Relaxed structures: Fm-3m PbF2(111) on Pnma CuSbS2(001)

3 cells of PbF2(111) on 2 of CuSbS2(001), with [11-2] along [1-10]; the film is strained by +4.4% and −3.3% in the plane and −0.4% along its normal. The learned potential PET-MAD placed the film on the substrate, for up to three pairs of terminations. DFT then relaxed up to 6 Å on each side of the interface, with the rest of the substrate held and the rest of the film rigid, and the same atoms of each slab alone.

The interface (16 Cu, 36 F, 18 Pb, 32 S and 16 Sb atoms), relaxed in r2SCAN+rVV10:
118
Lattice="3.7688 6.0424 0 -3.7688 6.0424 0 0 0 60.48" pbc="T T F"
S 0.941 2.344 6.61
S 0.941 8.387 6.61
Cu 0.945 4.447 7.275
Cu 0.945 10.49 7.275
S -0.94 5.472 7.701
S 2.829 5.472 7.701
Sb -0.942 1.808 8.252
Sb -0.942 7.851 8.252
Sb 0.94 4.441 10.234
Sb 0.94 10.484 10.234
S -2.827 6.83 10.695
S 0.942 6.83 10.695
S -0.942 3.78 11.847
Cu -0.942 7.549 11.76
Cu 2.827 7.549 11.76
S -0.942 9.822 11.847
S -0.942 6.801 13.913
S 2.827 6.801 13.913
Cu -0.942 4.527 13.999
Cu -0.942 10.57 13.999
S 0.942 3.773 15.083
S 0.942 9.816 15.083
Sb -2.827 7.412 15.567
Sb 0.942 7.412 15.567
Sb -0.942 4.672 17.4
Sb 2.827 4.672 17.4
S -0.942 2.269 17.884
S -0.942 8.311 17.884
Cu 0.942 1.515 18.968
Cu 0.942 7.557 18.968
S -2.827 5.284 19.054
S 0.942 5.284 19.054
S 0.942 2.263 21.121
S 0.942 8.305 21.121
Cu -2.827 4.536 21.207
Cu 0.942 4.536 21.207
S -0.942 5.29 22.29
S 2.827 5.29 22.29
Sb -0.942 1.651 22.775
Sb -0.942 7.694 22.775
Sb 0.942 4.391 24.608
Sb 0.942 10.434 24.608
S -2.827 6.795 25.092
S 0.942 6.795 25.092
Cu -0.942 7.549 26.175
Cu 2.827 7.549 26.175
S -0.942 3.78 26.262
S -0.942 9.822 26.262
S -0.942 6.801 28.328
S 2.827 6.801 28.328
Cu -0.942 4.527 28.415
Cu -0.942 10.57 28.415
S 0.945 3.784 29.504
S 0.937 9.844 29.509
Sb -2.826 7.416 29.916
Sb 0.946 7.456 30.023
Sb -0.953 4.717 31.856
Sb 2.786 4.698 31.913
S -1.004 2.31 32.322
S -0.847 8.355 32.446
Cu -2.819 7.441 32.807
Cu 0.984 7.447 33.411
S -2.839 5.315 33.511
S 0.892 5.211 33.556
F 1.324 8.053 35.295
Pb -1.238 3.988 36.427
Pb -1.13 7.967 36.362
Pb 2.565 5.865 36.476
F 1.243 3.77 36.982
F -2.525 6.123 37
F 0.311 6.277 37.191
F 0.276 9.697 37.193
F -0.782 1.923 37.342
F -1.211 7.965 38.725
F -1.165 4.053 38.791
F 2.609 5.822 38.801
Pb 0.163 1.927 39.614
Pb 0.128 5.953 39.671
Pb 0.145 9.963 39.685
F 1.424 3.932 40.508
F -2.345 5.947 40.508
F 1.424 7.961 40.508
F 0.104 1.92 42.208
F 0.104 5.948 42.208
F 0.104 9.977 42.208
Pb 1.394 3.932 43.053
Pb -2.375 5.946 43.053
Pb 1.394 7.96 43.053
F -1.088 3.932 43.897
F 2.68 5.947 43.897
F -1.088 7.961 43.897
F 1.36 3.934 45.598
F -2.409 5.948 45.598
F 1.36 7.963 45.598
Pb -1.119 3.932 46.442
Pb 2.65 5.946 46.442
Pb -1.119 7.96 46.442
F 0.168 1.918 47.287
F 0.168 5.947 47.287
F 0.168 9.975 47.287
F -1.152 3.934 48.987
F 2.617 5.948 48.987
F -1.152 7.963 48.987
Pb 0.142 1.918 49.857
Pb 0.142 5.947 49.857
Pb 0.142 9.975 49.857
F 1.448 3.934 50.802
F -2.321 5.948 50.802
F 1.448 7.962 50.802
F 0.082 1.929 52.259
F 0.082 5.957 52.259
F 0.082 9.986 52.259
Pb 1.318 3.942 53.227
Pb -2.45 5.956 53.227
Pb 1.318 7.971 53.227
F -1.187 3.95 53.823
F 2.582 5.964 53.823
F -1.187 7.978 53.823

The strained slab of Fm-3m PbF2(111) alone (36 F and 18 Pb atoms), relaxed in r2SCAN+rVV10:
54
Lattice="3.7688 6.0424 0 -3.7688 6.0424 0 0 0 32" pbc="T T F"
F 1.391 3.918 6.983
F -2.375 5.929 6.984
F 1.395 7.946 6.98
Pb -1.114 3.915 7.602
Pb 2.655 5.932 7.601
Pb -1.112 7.946 7.599
F 0.177 1.904 8.515
F 0.175 5.931 8.514
F 0.176 9.962 8.516
F -1.176 3.918 10.022
F 2.594 5.931 10.019
F -1.176 7.945 10.018
Pb 0.126 1.902 10.94
Pb 0.127 5.933 10.939
Pb 0.125 9.96 10.94
F 1.413 3.917 11.78
F -2.356 5.931 11.78
F 1.413 7.945 11.78
F 0.093 1.904 13.481
F 0.093 5.933 13.481
F 0.093 9.961 13.481
Pb 1.383 3.916 14.326
Pb -2.386 5.93 14.326
Pb 1.383 7.944 14.326
F -1.099 3.917 15.17
F 2.669 5.931 15.17
F -1.099 7.945 15.17
F 1.349 3.918 16.871
F -2.42 5.933 16.871
F 1.349 7.947 16.871
Pb -1.13 3.916 17.715
Pb 2.639 5.93 17.715
Pb -1.13 7.944 17.715
F 0.157 1.902 18.56
F 0.157 5.931 18.56
F 0.157 9.959 18.56
F -1.163 3.918 20.26
F 2.605 5.933 20.26
F -1.163 7.947 20.26
Pb 0.131 1.903 21.13
Pb 0.131 5.931 21.13
Pb 0.131 9.959 21.13
F 1.436 3.918 22.075
F -2.332 5.932 22.075
F 1.436 7.946 22.075
F 0.07 1.913 23.532
F 0.07 5.941 23.532
F 0.07 9.97 23.532
Pb 1.307 3.926 24.5
Pb -2.462 5.941 24.5
Pb 1.307 7.955 24.5
F -1.198 3.934 25.096
F 2.571 5.948 25.096
F -1.198 7.963 25.096

The interface (16 Cu, 36 F, 18 Pb, 32 S and 16 Sb atoms), relaxed in r2SCAN+rVV10:
118
Lattice="3.7688 6.0424 0 -3.7688 6.0424 0 0 0 60.48" pbc="T T F"
Sb 0.948 4.495 6.609
Sb 0.948 10.537 6.609
S -2.822 6.824 6.988
S 0.947 6.824 6.988
Cu -0.935 7.538 8.056
Cu 2.834 7.538 8.056
S -0.938 3.757 8.186
S -0.938 9.799 8.186
S -0.946 6.808 10.222
S 2.822 6.808 10.222
Cu -0.943 4.528 10.321
Cu -0.943 10.571 10.321
S 0.942 3.773 11.38
S 0.942 9.816 11.38
Sb -2.827 7.412 11.864
Sb 0.942 7.412 11.864
Sb -0.942 4.672 13.697
Sb 2.827 4.672 13.697
S -0.942 2.269 14.181
S -0.942 8.311 14.181
Cu 0.942 1.515 15.265
Cu 0.942 7.557 15.265
S -2.827 5.284 15.351
S 0.942 5.284 15.351
S 0.942 2.263 17.417
S 0.942 8.305 17.417
Cu -2.827 4.536 17.504
Cu 0.942 4.536 17.504
S -0.942 5.29 18.587
S 2.827 5.29 18.587
Sb -0.942 1.651 19.071
Sb -0.942 7.694 19.071
Sb 0.942 4.391 20.904
Sb 0.942 10.434 20.904
S -2.827 6.795 21.389
S 0.942 6.795 21.389
Cu -0.942 7.549 22.472
Cu 2.827 7.549 22.472
S -0.942 3.78 22.558
S -0.942 9.822 22.558
S -0.942 6.801 24.625
S 2.827 6.801 24.625
Cu -0.942 4.527 24.711
Cu -0.942 10.57 24.711
S 0.942 3.773 25.795
S 0.942 9.816 25.795
Sb -2.827 7.412 26.279
Sb 0.942 7.412 26.279
Sb -0.942 4.672 28.112
Sb 2.827 4.672 28.112
S -0.942 2.269 28.596
S -0.942 8.311 28.596
Cu -2.828 7.519 29.62
Cu 0.944 7.566 29.697
S -2.829 5.259 29.775
S 0.936 5.289 29.768
S 0.985 2.297 31.721
S 1.013 8.384 31.821
Cu 0.913 4.561 31.948
Cu -2.809 4.611 31.997
S 2.797 5.273 33.031
S -0.928 5.291 33.086
Sb -0.832 1.61 33.322
Sb -0.876 7.668 33.36
F 0.864 7.353 35.116
F 0.706 3.403 35.742
F -3.117 5.429 35.942
Pb 1.972 5.369 36.203
Pb -1.764 3.502 36.308
Pb -1.942 7.433 36.504
F -0.525 1.468 37.244
F -0.502 5.43 37.205
F -0.495 9.351 37.2
F -1.858 3.451 38.752
F 1.92 5.405 38.813
F -1.911 7.433 38.876
Pb -0.612 1.385 39.706
Pb -0.535 5.409 39.699
Pb -0.56 9.483 39.676
F 0.714 3.412 40.548
F -3.055 5.426 40.548
F 0.714 7.441 40.548
F -0.606 1.4 42.248
F -0.606 5.428 42.248
F -0.606 9.457 42.248
Pb 0.684 3.412 43.093
Pb -3.085 5.426 43.093
Pb 0.684 7.44 43.093
F -1.798 3.412 43.937
F 1.97 5.426 43.937
F -1.798 7.441 43.937
F 0.65 3.414 45.638
F -3.119 5.428 45.638
F 0.65 7.442 45.638
Pb -1.829 3.412 46.483
Pb 1.94 5.426 46.483
Pb -1.829 7.44 46.483
F -0.542 1.398 47.327
F -0.542 5.426 47.327
F -0.542 9.455 47.327
F -1.862 3.414 49.027
F 1.907 5.428 49.027
F -1.862 7.442 49.027
Pb -0.568 1.398 49.897
Pb -0.568 5.426 49.897
Pb -0.568 9.455 49.897
F 0.738 3.414 50.843
F -3.031 5.428 50.843
F 0.738 7.442 50.843
F -0.629 1.409 52.299
F -0.629 5.437 52.299
F -0.629 9.465 52.299
Pb 0.608 3.422 53.267
Pb -3.161 5.436 53.267
Pb 0.608 7.45 53.267
F -1.897 3.43 53.863
F 1.872 5.444 53.863
F -1.897 7.458 53.863
